Relaxed surfaces of SrN (C2/m)

Miller indices refer to the conventional cell with roughly a = 13.5 Å, b = 3.8 Å, c = 6.7 Å, beta = 94.2°. A slab's termination, or an adsorbate's site, needn't be the most stable one. Unless it was free, the lattice is the bulk crystal's, which may come from another functional.

A (31-1) slab (16 N and 16 Sr atoms), relaxed in r2SCAN+rVV10:
32
Lattice="7.6629 0 0 3.1899 8.1623 0 0 0 23.8206" pbc="T T F"
Sr 1.724 2.493 7.49
N 3.312 0.438 7.815
N 7.434 7.813 7.823
Sr 5.394 2.347 7.932
N 3.523 4.072 7.984
Sr 5.496 5.736 7.964
Sr 9.141 5.767 8.047
N 7.376 3.934 8.052
Sr 3.513 4.241 10.447
N 6.135 1.477 10.487
N 5.362 5.997 10.514
N 5.188 2.273 10.613
Sr 7.278 4.166 10.572
N 9.202 5.954 10.577
Sr 7.307 7.727 10.623
Sr 3.362 7.695 10.733
Sr 5.399 6.129 13.087
Sr 5.955 1.495 13.249
N 8.044 3.387 13.206
Sr 9.116 6.097 13.198
N 7.221 7.869 13.244
N 7.098 4.183 13.333
N 3.398 7.826 13.307
Sr 2.057 1.42 13.373
N 2.048 1.588 15.837
N 5.858 1.727 15.769
Sr 7.283 8.056 15.774
Sr 7.84 3.314 15.888
Sr 3.265 8.087 15.857
N 2.258 5.22 16.004
N 8.991 6.011 16
Sr 3.847 3.168 16.33

A (100) slab (16 N and 16 Sr atoms, net moment 0.8 μB), relaxed in r2SCAN+rVV10 with the first 12 atoms held:
32
Lattice="7.5428 0 0 -3.7728 6.6697 0 0 0 27.1214" pbc="T T F"
N -0.003 2.32 12.172
N 3.768 2.32 12.172
N -0.004 3.417 12.742
N 3.767 3.417 12.742
Sr 1.881 2.146 14.379
Sr 5.653 2.146 14.379
Sr -0.006 5.33 14.495
Sr 3.766 5.33 14.495
N -0.004 0.96 15.748
N 3.768 0.96 15.748
N -1.891 4.311 15.845
N 1.88 4.311 15.845
Sr -0.003 2.548 7.876
Sr 3.769 2.542 7.865
Sr -1.885 5.846 7.871
Sr 1.878 5.846 7.871
N 1.884 1.4 9.092
N 5.654 1.4 9.092
N -0.003 4.75 9.131
N 3.768 4.751 9.096
Sr -0.002 0.359 10.549
Sr 3.769 0.366 10.557
Sr -1.903 3.614 10.639
Sr 1.897 3.614 10.639
Sr -0.018 3.137 17.136
Sr 3.798 3.14 17.149
Sr -1.892 6.589 17.086
Sr 1.881 6.574 17.086
N 1.866 1.896 18.904
N 5.617 1.888 18.939
N 1.873 3.03 19.152
N 5.594 2.939 19.41

A (001) slab (16 N and 16 Sr atoms), relaxed in r2SCAN+rVV10:
32
Lattice="6.9565 0 0 -2.0476 7.2596 0 0 0 27.2488" pbc="T T F"
Sr 4.453 1.254 7.78
Sr 3.429 4.884 7.78
N 2.777 2.742 8.723
N 1.753 6.372 8.723
Sr 1.749 0.492 9.637
Sr 0.725 4.122 9.637
N 6.055 1.706 9.665
N 5.031 5.336 9.665
N -0.413 1.843 10.797
N -1.437 5.472 10.797
Sr 3.917 3.062 10.946
Sr 2.894 6.692 10.946
N 2.986 0.839 11.969
N 1.962 4.469 11.969
Sr 1.093 2.264 12.846
Sr 0.069 5.894 12.846
Sr 3.946 1.11 14.403
Sr 2.922 4.74 14.403
N 2.054 2.536 15.28
N 1.03 6.166 15.28
Sr 1.122 0.313 16.302
Sr 0.098 3.942 16.302
N 5.453 1.532 16.452
N 4.429 5.162 16.452
N 5.941 1.668 17.584
Sr 3.29 2.883 17.612
N 4.917 5.298 17.584
Sr 2.266 6.513 17.612
N 2.263 0.633 18.526
N 1.239 4.263 18.526
Sr 0.586 2.121 19.469
Sr -0.438 5.75 19.469

A (601) slab (48 N and 48 Sr atoms, net moment 0.9 μB), relaxed in r2SCAN+rVV10 with the first 40 atoms held:
96
Lattice="7.5428 0 0 -1.8871 21.5374 0 0 0 29.6876" pbc="T T F"
Sr 1.879 9.115 12.64
Sr 5.65 9.115 12.64
N 1.879 4.05 12.832
N 5.65 4.05 12.832
N 1.877 13.658 12.805
N 5.649 13.658 12.805
Sr 1.877 18.395 12.808
Sr 5.648 18.395 12.808
N 1.878 4.915 13.714
N 5.649 4.915 13.714
Sr -0.008 12.106 13.738
Sr 3.763 12.106 13.738
N -0.008 16.844 13.741
N 3.763 16.844 13.741
Sr -0.01 21.387 13.905
Sr 3.762 21.387 13.905
Sr 1.878 15.456 14.709
Sr 5.649 15.456 14.709
Sr -0.009 3.199 14.876
Sr 3.763 3.199 14.876
N 1.877 10.39 14.9
N 5.649 10.39 14.9
N 1.876 19.999 14.873
N 5.647 19.999 14.873
N 1.878 1.647 15.809
N 5.649 1.647 15.809
N 1.876 11.256 15.782
N 5.648 11.256 15.782
Sr -0.009 18.447 15.806
Sr 3.762 18.447 15.806
Sr 1.876 6.191 15.974
Sr 5.647 6.191 15.974
Sr -0.008 0.259 16.777
Sr 3.763 0.259 16.777
N -0.01 4.802 16.941
N 3.762 4.802 16.941
Sr -0.01 9.54 16.944
Sr 3.761 9.54 16.944
N 1.876 16.731 16.968
N 5.647 16.731 16.968
Sr -0.005 2.126 7.845
Sr 3.762 2.127 7.845
Sr 1.878 5.493 8.759
Sr 5.65 5.498 8.774
N 1.878 0.908 8.921
N 5.65 0.912 8.918
N -0.008 4.079 9.607
N 3.764 4.079 9.607
Sr 1.882 20.838 9.674
Sr 5.643 20.839 9.676
Sr -0.011 8.714 9.752
Sr 3.768 8.713 9.752
N 1.878 7.312 10.604
N 5.65 7.305 10.648
Sr 1.878 2.657 10.722
Sr 5.65 2.656 10.713
Sr 1.879 12.022 10.784
Sr 5.649 12.02 10.787
N -0.009 19.213 10.791
N 3.762 19.21 10.792
N -0.006 10.534 11.568
N 3.762 10.534 11.568
Sr 0.004 5.755 11.736
Sr 3.753 5.755 11.736
N -0.008 20.089 11.671
N 3.763 20.086 11.677
Sr -0.008 15.133 11.899
Sr 3.763 15.135 11.897
Sr 1.881 3.29 17.812
Sr 5.654 3.291 17.816
N 5.648 17.609 17.844
Sr 1.881 12.618 17.934
Sr 5.644 12.615 17.925
N 1.875 17.609 17.853
N 1.878 8.004 17.97
N 5.644 7.997 18.003
Sr -0.007 6.591 18.872
Sr 3.758 6.589 18.873
N -0.009 11.252 19.019
Sr -0.004 15.977 18.957
Sr 3.756 15.979 18.96
N -0.028 1.571 19.135
N 3.742 1.573 19.137
N 3.761 11.229 19.052
N -0.021 2.57 19.724
N 3.752 2.577 19.718
N 1.878 14.377 19.736
N 5.645 14.381 19.732
Sr 1.851 9.746 19.9
Sr 5.671 9.745 19.906
Sr -0.013 13.143 20.769
Sr 3.764 13.142 20.776
N 3.742 7.934 21.223
N 0.011 7.954 21.221
N 3.748 8.923 21.818
N 0.008 8.767 22.035

A (203) slab (40 N and 40 Sr atoms), relaxed in r2SCAN+rVV10:
80
Lattice="7.5428 0 0 1.8926 21.6007 0 0 0 25.614" pbc="T T F"
Sr 1.886 17.484 7.752
Sr 5.657 17.484 7.752
N 1.897 1.247 8.061
N 5.668 1.247 8.061
N 3.772 18.919 8.294
N 7.543 18.919 8.294
Sr 3.791 3.185 8.602
Sr 7.563 3.185 8.602
Sr 1.881 20.713 8.656
Sr 5.652 20.713 8.656
N 1.88 1.131 9.283
N 5.652 1.131 9.283
N 1.9 4.736 9.328
N 5.672 4.736 9.328
Sr 3.785 6.389 9.579
Sr 7.556 6.389 9.579
Sr 3.777 11.16 9.856
Sr 7.548 11.16 9.856
N 1.887 16.481 10.061
N 5.659 16.481 10.061
N 1.895 12.604 10.471
N 5.666 12.604 10.471
Sr 3.769 14.384 10.792
Sr 7.541 14.384 10.792
Sr 3.773 18.485 10.759
Sr 7.544 18.485 10.759
N 1.886 16.371 11.296
N 5.658 16.371 11.296
N 1.889 20.222 11.278
N 5.66 20.222 11.278
Sr 1.882 0.243 11.706
Sr 5.653 0.242 11.706
Sr 1.898 4.604 11.862
Sr 5.669 4.604 11.862
N 3.783 6.281 12.134
N 7.554 6.281 12.134
N 3.755 10.2 12.204
N 7.526 10.2 12.204
Sr 1.906 8.01 12.667
Sr 5.677 8.01 12.667
Sr 1.867 12.204 12.947
Sr 5.639 12.204 12.947
N 3.79 10.014 13.41
N 7.561 10.014 13.41
N 3.761 13.933 13.48
N 7.533 13.933 13.48
Sr 1.875 15.61 13.752
Sr 5.647 15.61 13.752
Sr 1.891 19.972 13.908
Sr 5.663 19.971 13.908
N 1.886 3.843 14.318
N 5.658 3.843 14.318
N 3.777 21.592 14.336
N 7.548 21.592 14.336
Sr 3.775 5.83 14.822
Sr 7.546 5.83 14.822
Sr 3.771 1.728 14.855
Sr 7.543 1.728 14.855
N 1.878 7.61 15.143
N 5.649 7.61 15.143
N 1.886 3.733 15.553
N 5.657 3.733 15.553
Sr 3.768 9.054 15.758
Sr 7.539 9.054 15.758
Sr 3.759 13.825 16.035
Sr 7.531 13.825 16.035
N 1.873 15.478 16.286
N 5.644 15.478 16.286
N 1.892 19.083 16.331
N 5.664 19.083 16.331
Sr 3.753 17.029 17.012
Sr 7.524 17.029 17.012
Sr 3.785 21.102 16.958
Sr 7.556 21.102 16.958
N 3.772 1.295 17.32
N 7.544 1.295 17.32
N 1.876 18.967 17.553
N 5.648 18.967 17.553
Sr 1.887 2.73 17.862
Sr 5.658 2.73 17.862

A (40-1) slab (32 N and 32 Sr atoms, net moment 0.4 μB), relaxed in r2SCAN+rVV10 with the first 28 atoms held:
64
Lattice="7.5428 0 0 -1.8912 14.5027 0 0 0 26.6804" pbc="T T F"
Sr -0.001 2.499 11.129
Sr 3.77 2.499 11.129
N 1.879 14.383 11.076
N 5.65 14.383 11.076
N -0.003 5.004 11.803
N 3.768 5.004 11.803
N -0.004 6.24 11.805
N 3.767 6.24 11.805
Sr -0.006 8.746 12.479
Sr 3.766 8.746 12.479
N -0.005 11.364 12.533
N 3.766 11.364 12.533
Sr -0.007 13.961 12.837
Sr 3.765 13.961 12.837
Sr 1.881 5.866 13.843
Sr 5.653 5.866 13.843
N 1.88 8.463 14.148
N 5.651 8.463 14.148
Sr 1.88 11.081 14.201
Sr 5.652 11.081 14.201
N -0.003 0.32 14.877
N 3.769 0.32 14.877
N 1.879 13.587 14.875
N 5.65 13.587 14.875
Sr -0.004 2.825 15.551
Sr 3.767 2.825 15.551
N -0.004 5.444 15.604
N 3.768 5.444 15.604
Sr 5.659 6.621 6.725
Sr 1.893 7.392 7.608
Sr 0.001 3.422 7.77
Sr 3.767 3.421 7.77
N -0.021 5.867 8.078
N 3.799 5.866 8.078
N 0.481 9.026 9.332
N 3.274 9.023 9.349
Sr 1.882 0.249 9.402
Sr 5.659 0.257 9.392
N 1.885 2.804 9.403
N 5.655 2.795 9.385
N -0.256 9.81 9.761
N 4.015 9.809 9.777
Sr 5.661 5.581 9.886
Sr 1.876 5.395 9.956
Sr 5.651 11.669 10.84
Sr 1.88 11.719 10.861
Sr -0.006 8.108 15.819
Sr 3.767 8.158 15.84
Sr -0.001 14.431 16.724
Sr 3.756 14.246 16.794
N 2.131 10.016 16.919
N 5.402 10.018 16.904
N 1.881 2.52 17.277
N 5.654 2.529 17.295
Sr 1.884 5.075 17.279
Sr 5.65 5.067 17.288
N -1.399 10.803 17.331
N 1.394 10.8 17.348
N 1.896 13.959 18.603
N 5.619 13.961 18.602
Sr -0.001 1.903 18.911
Sr 3.764 1.902 18.911
Sr -0.018 12.434 19.072
Sr 3.759 13.206 19.956

A (201) slab (24 N and 24 Sr atoms), relaxed in r2SCAN+rVV10 with the first 20 atoms held:
48
Lattice="7.5428 0 0 -1.8844 9.7741 0 0 0 28.7467" pbc="T T F"
Sr 1.882 4.241 11.931
Sr 5.653 4.241 11.931
N -0.004 2.195 12.258
N 3.767 2.195 12.258
N -0.005 2.605 13.424
N 3.766 2.605 13.424
Sr 1.88 0.559 13.75
Sr 5.651 0.559 13.75
N 1.882 8.532 13.939
N 5.653 8.532 13.939
Sr -0.004 6.865 14.228
Sr 3.767 6.865 14.228
Sr -0.007 2.805 16.011
Sr 3.764 2.805 16.011
N 1.879 1.137 16.3
N 5.65 1.137 16.3
Sr 1.881 9.111 16.489
Sr 5.652 9.111 16.489
N -0.006 7.064 16.815
N 3.766 7.064 16.815
N 1.903 7.164 7.726
N 5.674 7.164 7.726
N 1.919 7.598 8.784
N 5.69 7.598 8.784
Sr -0.031 5.255 9.138
Sr 3.74 5.255 9.138
N 1.875 3.579 9.558
N 5.646 3.58 9.558
Sr -0.011 1.97 9.699
Sr 3.761 1.97 9.699
Sr 1.896 7.741 11.457
Sr 5.667 7.741 11.457
N 0.013 6.074 11.622
N 3.784 6.074 11.622
N -0.009 7.461 17.99
N 3.762 7.461 17.99
Sr 1.878 5.405 18.201
Sr 5.649 5.405 18.201
N -0.009 3.57 18.546
N 3.762 3.57 18.547
Sr 1.877 1.896 18.747
Sr 5.648 1.896 18.747
Sr -0.008 7.653 20.533
Sr 3.763 7.653 20.533
N 1.881 5.995 20.627
N 5.652 5.995 20.627
Sr -0.006 4.376 20.981
Sr 3.765 4.376 20.981

A (601) slab (48 N and 48 Sr atoms, net moment 5.4 μB), relaxed in r2SCAN+rVV10 with the first 48 atoms held:
96
Lattice="7.5428 0 0 -1.8871 21.5374 0 0 0 28.7408" pbc="T T F"
Sr -0.003 5.288 11.67
Sr 3.769 5.288 11.67
N -0.004 9.832 11.834
N 3.767 9.832 11.834
Sr -0.005 14.569 11.837
Sr 3.767 14.569 11.837
N -0.003 0.223 11.861
N 3.768 0.223 11.861
N -0.004 1.088 12.743
N 3.767 1.088 12.743
Sr 1.882 8.28 12.767
Sr 5.653 8.28 12.767
N 1.882 13.017 12.77
N 5.653 13.017 12.77
Sr 1.88 17.561 12.934
Sr 5.651 17.561 12.934
Sr -0.004 11.629 13.738
Sr 3.767 11.629 13.738
N -0.004 6.564 13.929
N 3.767 6.564 13.929
N -0.006 16.173 13.902
N 3.766 16.173 13.902
Sr -0.006 20.91 13.905
Sr 3.766 20.91 13.905
N -0.005 7.429 14.812
N 3.766 7.429 14.812
Sr 1.881 14.621 14.836
Sr 5.652 14.621 14.836
N 1.88 19.358 14.839
N 5.652 19.358 14.839
Sr -0.006 2.364 15.003
Sr 3.766 2.364 15.003
Sr -0.005 17.97 15.806
Sr 3.766 17.97 15.806
N 1.88 0.976 15.97
N 5.651 0.976 15.97
Sr 1.88 5.713 15.974
Sr 5.651 5.713 15.974
N -0.006 12.905 15.997
N 3.766 12.905 15.997
N -0.005 4.162 16.907
N 3.766 4.162 16.907
N -0.007 13.77 16.88
N 3.765 13.77 16.88
Sr 1.879 20.962 16.904
Sr 5.651 20.962 16.904
Sr -0.007 8.705 17.071
Sr 3.764 8.705 17.071
Sr 3.768 1.646 7.867
Sr -0.003 1.657 7.872
Sr 1.881 4.891 8.774
Sr 5.655 4.891 8.774
N 1.877 0.373 8.905
N 5.66 0.374 8.905
N -0.003 3.531 9.685
N 3.768 3.531 9.66
N 5.659 15.503 9.747
Sr 1.881 20.463 9.724
Sr 5.652 20.462 9.708
Sr -0.003 8.184 9.816
Sr 3.767 8.185 9.81
N 1.882 15.405 9.863
N 1.885 6.72 10.606
N 5.652 6.72 10.606
N 1.881 16.288 10.619
N 5.66 16.318 10.567
Sr 1.892 1.981 10.837
Sr 5.644 1.981 10.837
Sr 1.881 11.277 10.923
Sr 5.653 11.28 10.924
Sr 1.88 2.745 17.845
Sr 5.653 2.753 17.85
Sr 1.889 12.01 17.916
Sr 5.641 12.009 17.917
N 1.886 7.336 18.104
N 5.645 7.314 18.115
N 3.765 19.242 18.13
N -0.017 19.209 18.184
Sr 0.025 5.799 18.94
Sr 3.752 5.798 18.931
N 3.764 20.126 18.885
Sr -0.006 15.07 19.037
Sr 3.765 15.069 19.021
N -0.019 20.026 19.002
N -0.009 10.48 19.074
N 3.767 10.48 19.101
N 1.874 13.626 19.838
N 5.656 13.628 19.839
Sr 1.877 9.1 19.955
Sr 5.652 9.088 19.956
N 1.833 4.021 20.24
N 5.641 4.032 20.21
N 5.652 5.027 20.806
Sr -0.008 12.336 20.876
Sr 3.766 12.348 20.883
N 1.799 4.854 21.033

A (401) slab (32 N and 32 Sr atoms, net moment 2 μB), relaxed in r2SCAN+rVV10:
64
Lattice="7.5428 0 0 1.8857 15.3366 0 0 0 27.0925" pbc="T T F"
Sr 3.769 1.228 7.877
Sr 7.54 1.221 7.872
N 5.606 8.836 8.683
N 1.923 8.857 8.667
N 3.772 15.143 8.737
N 7.54 15.143 8.737
Sr 1.879 4.294 9.196
Sr 5.649 4.294 9.197
Sr 1.884 13.612 9.343
Sr 5.655 13.603 9.31
N 1.904 9.536 9.594
N 5.611 9.52 9.61
N 3.765 2.805 9.917
N 7.537 2.816 9.898
Sr 3.755 7.501 10.592
Sr 7.522 7.498 10.591
Sr 1.875 1.143 10.863
Sr 5.659 1.142 10.864
N 1.868 5.871 11.212
N 5.65 5.868 11.217
N 5.654 14.544 11.65
N 1.883 14.582 11.655
Sr 3.762 4.349 12.083
Sr 7.533 4.349 12.093
Sr 1.888 10.428 12.104
Sr 5.654 10.428 12.106
N 5.652 15.288 12.644
N 7.542 8.864 12.744
N 1.882 15.289 12.686
N 3.77 8.862 12.763
Sr 1.886 7.2 13.549
Sr 5.64 7.2 13.55
Sr 3.762 13.487 13.543
Sr 7.551 13.488 13.543
N 1.879 11.826 14.33
N 5.65 11.824 14.349
N 3.767 5.399 14.407
N 7.54 5.399 14.449
Sr 3.773 1.002 15
Sr 7.544 1.002 15.009
Sr 3.76 10.26 14.989
Sr 7.538 10.259 14.986
N 3.766 6.106 15.437
N 7.538 6.144 15.443
N 3.781 14.817 15.881
N 7.542 14.82 15.876
Sr 1.889 4.208 16.23
Sr 5.647 4.209 16.228
Sr 1.893 13.187 16.501
Sr 5.669 13.19 16.502
N 3.769 2.535 17.194
N 7.541 2.546 17.176
N 3.745 11.152 17.499
N 7.581 11.168 17.483
Sr 3.765 7.076 17.75
Sr 7.536 7.084 17.783
Sr 1.884 1.057 17.896
Sr 5.657 1.057 17.895
N 1.877 5.545 18.356
N 5.652 5.544 18.356
N 3.726 11.831 18.425
N 7.585 11.851 18.409
Sr 3.766 4.13 19.221
Sr 7.537 4.123 19.216

A (111) slab (16 N and 16 Sr atoms), relaxed in r2SCAN+rVV10:
32
Lattice="6.9565 0 0 -0.577 7.6411 0 0 0 27.7724" pbc="T T F"
Sr -0.139 5.321 7.652
Sr 6.497 1.464 7.888
N 3.951 1.912 8.859
N 0.26 3.452 9.131
N 0.015 7.229 9.115
N 4.366 1.062 9.571
Sr 1.701 1.651 10.43
Sr 1.354 5.317 10.554
Sr 5.329 7.088 10.933
Sr 5.52 3.262 10.994
N 2.877 3.748 11.916
N 6.815 1.399 12.297
N 6.493 5.232 12.32
N 3.353 2.839 12.617
Sr 0.774 3.424 13.694
Sr 0.368 7.125 13.759
Sr 4.919 1.289 14.017
Sr 4.513 4.989 14.082
N 1.934 5.575 15.159
N 5.751 3.182 15.456
N 5.429 7.014 15.478
N 2.41 4.666 15.86
Sr -0.042 1.326 16.843
Sr -0.232 5.152 16.782
Sr 3.933 3.097 17.223
Sr 3.586 6.763 17.346
N 0.92 7.352 18.205
N 5.027 4.962 18.645
N 5.272 1.185 18.661
N 1.336 6.501 18.916
Sr 5.747 6.95 19.888
Sr 5.427 3.093 20.124

A (401) slab (32 N and 32 Sr atoms, net moment 0.4 μB), relaxed in r2SCAN+rVV10 with the first 24 atoms held:
64
Lattice="7.5428 0 0 1.8857 15.3366 0 0 0 27.5124" pbc="T T F"
Sr 1.878 10.194 12.018
Sr 5.65 10.194 12.018
Sr 3.765 3.837 12.092
Sr 7.536 3.837 12.092
N 3.765 8.53 12.734
N 7.536 8.53 12.734
N 1.879 1.98 13.012
N 5.65 1.98 13.012
Sr 1.879 7.025 13.506
Sr 5.65 7.025 13.506
Sr 3.763 13.01 13.509
Sr 7.534 13.01 13.509
N 1.878 2.718 14.003
N 5.649 2.718 14.003
N 1.877 11.504 14.281
N 5.649 11.504 14.281
Sr 3.763 0.861 14.923
Sr 7.534 0.861 14.923
Sr 3.763 9.841 14.997
Sr 7.535 9.841 14.997
N 3.763 14.534 15.639
N 7.535 14.534 15.639
N 1.877 7.984 15.917
N 5.649 7.984 15.917
Sr 3.764 0.756 7.796
Sr 7.536 0.756 7.796
N 3.764 14.745 8.706
N 7.535 14.745 8.707
Sr 1.878 4.002 9.136
Sr 5.651 4 9.132
Sr 1.874 13.052 9.244
Sr 5.652 13.052 9.242
N 3.764 2.464 9.792
N 7.536 2.464 9.792
N 3.764 11.294 10.127
N 7.534 11.287 10.128
Sr 3.763 7.071 10.619
Sr 7.537 7.073 10.618
Sr 1.878 0.914 10.703
Sr 5.65 0.916 10.711
N 3.764 12.035 11.123
N 7.535 12.032 11.124
N 1.879 5.504 11.235
N 5.65 5.516 11.211
Sr 1.88 3.77 16.314
Sr 5.644 3.77 16.31
Sr 1.877 13.006 16.387
Sr 5.649 13.009 16.387
N 1.876 8.735 16.912
N 5.649 8.743 16.898
N 3.759 2.23 17.238
N 7.537 2.262 17.213
Sr 3.757 6.962 17.774
Sr 7.54 6.96 17.77
Sr 1.855 0.645 17.864
Sr 5.678 0.645 17.863
N 1.879 5.269 18.339
N 5.645 5.273 18.335
N 1.857 14.023 18.906
N 5.639 14.008 18.888
Sr 3.765 3.903 19.2
Sr 7.531 3.907 19.195
N 5.644 14.912 19.614
N 1.842 14.695 19.841

A (201) slab (24 N and 24 Sr atoms), relaxed in r2SCAN+rVV10:
48
Lattice="7.5428 0 0 -1.8844 9.7741 0 0 0 27.2909" pbc="T T F"
Sr 1.882 7.541 7.75
Sr 5.653 7.541 7.75
Sr 1.882 4.193 8.207
Sr 5.653 4.193 8.207
N -0.004 5.959 8.155
N 3.767 5.959 8.155
N -0.004 2.238 8.486
N 3.768 2.238 8.486
N -0.006 2.618 9.67
N 3.766 2.618 9.67
Sr 1.88 0.562 9.949
Sr 5.651 0.562 9.949
N 1.882 8.503 10.099
N 5.653 8.503 10.099
Sr -0.004 6.842 10.526
Sr 3.767 6.842 10.526
Sr -0.007 2.802 12.247
Sr 3.764 2.802 12.247
N 1.878 1.115 12.529
N 5.65 1.115 12.529
Sr 1.88 9.114 12.715
Sr 5.652 9.114 12.715
N -0.006 7.061 13.064
N 3.765 7.061 13.064
N -0.006 7.477 14.227
N 3.765 7.477 14.227
Sr 1.879 5.425 14.576
Sr 5.65 5.425 14.576
N -0.006 3.65 14.762
N 3.765 3.65 14.762
Sr 1.879 1.963 15.044
Sr 5.651 1.963 15.044
Sr -0.008 7.697 16.765
Sr 3.763 7.697 16.765
N 1.877 6.036 17.192
N 5.649 6.036 17.192
Sr -0.008 4.203 17.342
Sr 3.764 4.203 17.342
N 1.877 2.146 17.621
N 5.649 2.146 17.621
N 1.876 2.527 18.805
N 5.647 2.527 18.805
Sr -0.01 0.572 19.084
Sr 3.762 0.572 19.084
N -0.008 8.58 19.136
N 3.763 8.58 19.136
Sr 1.877 6.998 19.541
Sr 5.649 6.998 19.541

A (101) slab (32 N and 32 Sr atoms, net moment 1.2 μB), relaxed in r2SCAN+rVV10:
64
Lattice="7.5428 0 0 0.0041 15.37 0 0 0 25.3301" pbc="T T F"
N 0.01 10.986 7.724
N 3.783 10.986 7.725
Sr 1.883 5.594 8.009
Sr 5.654 5.592 8.018
Sr 1.901 12.966 8.032
Sr 5.672 12.969 8.031
N 3.766 7.103 8.429
N 7.542 7.104 8.43
Sr 1.889 0.893 8.617
Sr 5.66 0.893 8.62
Sr 1.879 8.907 8.562
Sr 5.65 8.909 8.56
N 0.009 14.6 8.574
N 3.781 14.599 8.572
N 3.77 11.006 8.951
N 7.541 11.004 8.95
N 1.886 4.876 10.455
N 5.658 4.887 10.46
Sr 3.774 6.964 10.911
Sr 7.537 6.964 10.91
Sr 0.006 14.752 11.099
Sr 3.775 14.751 11.099
N 1.885 1.099 11.179
N 5.658 1.092 11.183
N 1.886 8.745 11.236
N 5.655 8.747 11.23
Sr 3.772 2.867 11.469
Sr 7.536 2.865 11.472
Sr 3.769 10.408 11.46
Sr 7.541 10.407 11.458
N 1.882 4.92 11.684
N 5.655 4.913 11.693
N 3.771 14.318 13.637
N 7.543 14.312 13.646
Sr 1.886 0.997 13.858
Sr 5.649 0.995 13.861
Sr 1.884 8.825 13.872
Sr 5.657 8.824 13.87
N 3.764 2.769 14.147
N 3.77 10.484 14.1
N 7.54 10.487 14.094
N 7.537 2.763 14.151
Sr 1.877 4.48 14.231
Sr 5.65 4.48 14.231
Sr 1.888 12.267 14.42
Sr 5.652 12.267 14.42
N 3.768 14.345 14.871
N 7.539 14.356 14.875
N 1.885 8.228 16.38
N 5.656 8.226 16.379
Sr 3.762 2.969 16.71
Sr 7.533 2.969 16.713
N 1.874 4.631 16.756
N 5.645 4.632 16.758
Sr 0.004 10.325 16.768
Sr 3.776 10.323 16.77
N 1.884 12.128 16.9
N 5.66 12.128 16.901
Sr 3.753 6.263 17.299
Sr 7.525 6.265 17.298
Sr 3.772 13.639 17.312
Sr 7.543 13.638 17.321
N 1.873 8.246 17.606
N 5.643 8.246 17.605

A (203) slab (40 N and 40 Sr atoms), relaxed in r2SCAN+rVV10:
80
Lattice="7.5428 0 0 1.8926 21.6007 0 0 0 27.6763" pbc="T T F"
N 5.641 0.649 7.706
Sr 1.884 17.022 7.851
Sr 5.655 17.011 7.861
N 3.771 18.561 8.244
N 7.538 18.553 8.276
Sr 1.851 20.267 8.476
Sr 5.678 20.255 8.464
N 5.681 0.912 8.833
Sr 3.77 11.134 10.042
Sr 7.541 11.135 10.038
N 1.886 16.386 10.283
N 5.654 16.379 10.293
N 1.884 12.563 10.623
N 5.659 12.569 10.622
Sr 3.769 18.373 10.749
Sr 7.544 18.364 10.774
Sr 3.769 14.33 10.983
Sr 7.542 14.332 10.986
N 1.892 20.192 11.031
N 5.659 20.205 11.015
Sr 1.882 0.213 11.515
Sr 5.658 0.237 11.458
N 1.889 16.348 11.526
N 5.654 16.357 11.536
Sr 1.883 4.845 11.766
Sr 5.656 4.851 11.764
N 3.77 10.177 12.348
N 7.54 10.168 12.343
N 3.771 6.272 12.391
N 7.543 6.273 12.388
Sr 1.886 8.048 12.802
Sr 5.653 8.049 12.801
Sr 1.888 12.094 13.088
Sr 5.65 12.094 13.087
N 3.769 10.007 13.579
N 7.539 10.024 13.576
N 3.769 13.884 13.632
N 7.538 13.89 13.644
Sr 1.881 19.946 13.709
Sr 5.671 19.948 13.702
Sr 1.892 15.496 13.958
Sr 5.645 15.494 13.965
N 3.778 21.552 14.023
N 7.547 21.558 14.035
N 1.885 3.819 14.09
N 5.654 3.835 14.087
Sr 3.773 1.748 14.58
Sr 7.536 1.748 14.578
Sr 3.771 5.793 14.865
Sr 7.538 5.794 14.864
N 1.884 3.674 15.323
N 5.654 3.665 15.318
N 1.881 7.569 15.278
N 5.653 7.57 15.275
Sr 3.767 8.991 15.902
Sr 7.54 8.997 15.9
N 1.884 19.095 16.14
N 5.662 19.087 16.131
Sr 3.765 13.604 16.21
Sr 7.541 13.629 16.152
N 1.88 15.25 16.636
N 5.657 15.238 16.652
Sr 3.774 21.111 16.68
Sr 7.547 21.113 16.683
Sr 3.772 17.078 16.893
Sr 7.547 17.069 16.918
N 3.765 1.273 17.044
N 7.54 1.279 17.043
N 1.887 19.057 17.384
N 5.662 19.064 17.374
Sr 1.882 2.707 17.628
Sr 5.653 2.709 17.624
N 3.742 12.934 18.836
Sr 1.921 15.176 19.191
Sr 5.637 15.187 19.202
N 3.777 16.889 19.391
N 7.544 16.881 19.423
Sr 1.888 18.421 19.816
Sr 5.661 18.432 19.806
N 3.774 13.192 19.964

A (101) slab (32 N and 32 Sr atoms), relaxed in r2SCAN+rVV10:
64
Lattice="7.5428 0 0 0.0041 15.37 0 0 0 28.2284" pbc="T T F"
N 3.747 10.431 7.508
Sr 1.873 5.212 8.273
Sr 5.648 5.222 8.265
N 3.758 6.785 8.498
N 7.532 6.793 8.465
Sr 1.898 8.499 8.489
Sr 5.606 8.521 8.508
N 3.814 10.78 8.608
N 5.65 4.87 10.745
N 1.876 4.876 10.756
Sr 3.763 6.892 11.006
Sr 7.534 6.899 10.98
N 1.883 8.749 11.015
Sr 3.771 14.983 11.048
N 5.66 8.729 11.051
Sr 7.537 14.974 11.069
Sr 3.78 10.421 11.292
Sr 7.539 10.402 11.344
N 1.882 1.126 11.516
N 5.65 1.128 11.518
Sr 3.764 2.899 11.671
Sr 7.535 2.896 11.667
N 1.876 4.986 11.994
N 5.654 4.982 11.982
N 3.768 14.29 13.484
N 7.542 14.284 13.508
Sr 1.895 8.797 13.732
Sr 5.649 8.794 13.742
N 0.002 10.424 13.86
N 3.771 10.428 13.875
Sr 1.876 0.926 13.996
Sr 5.651 0.926 14
Sr 1.887 12.266 14.237
Sr 5.655 12.266 14.233
N 3.761 2.768 14.372
N 7.536 2.764 14.358
Sr 1.869 4.394 14.501
Sr 5.658 4.398 14.491
N 3.769 14.278 14.725
N 7.543 14.272 14.748
N 1.887 8.206 16.239
N 5.652 8.21 16.251
Sr 3.771 10.296 16.566
Sr 7.542 10.293 16.562
N 1.881 12.066 16.717
N 5.656 12.064 16.715
Sr 3.767 2.789 16.888
Sr 7.527 2.77 16.942
N 1.881 4.443 17.218
N 5.646 4.462 17.182
Sr 7.543 6.3 17.227
Sr 3.774 13.588 17.163
Sr 7.539 13.579 17.185
Sr 3.772 6.292 17.253
N 1.888 8.315 17.477
N 5.656 8.322 17.488
N 7.493 2.411 19.625
Sr 1.865 4.692 19.744
Sr 5.7 4.67 19.726
N 0.005 6.407 19.736
N 3.774 6.398 19.768
Sr 1.89 7.979 19.96
Sr 5.658 7.969 19.968
N 0.015 2.758 20.727
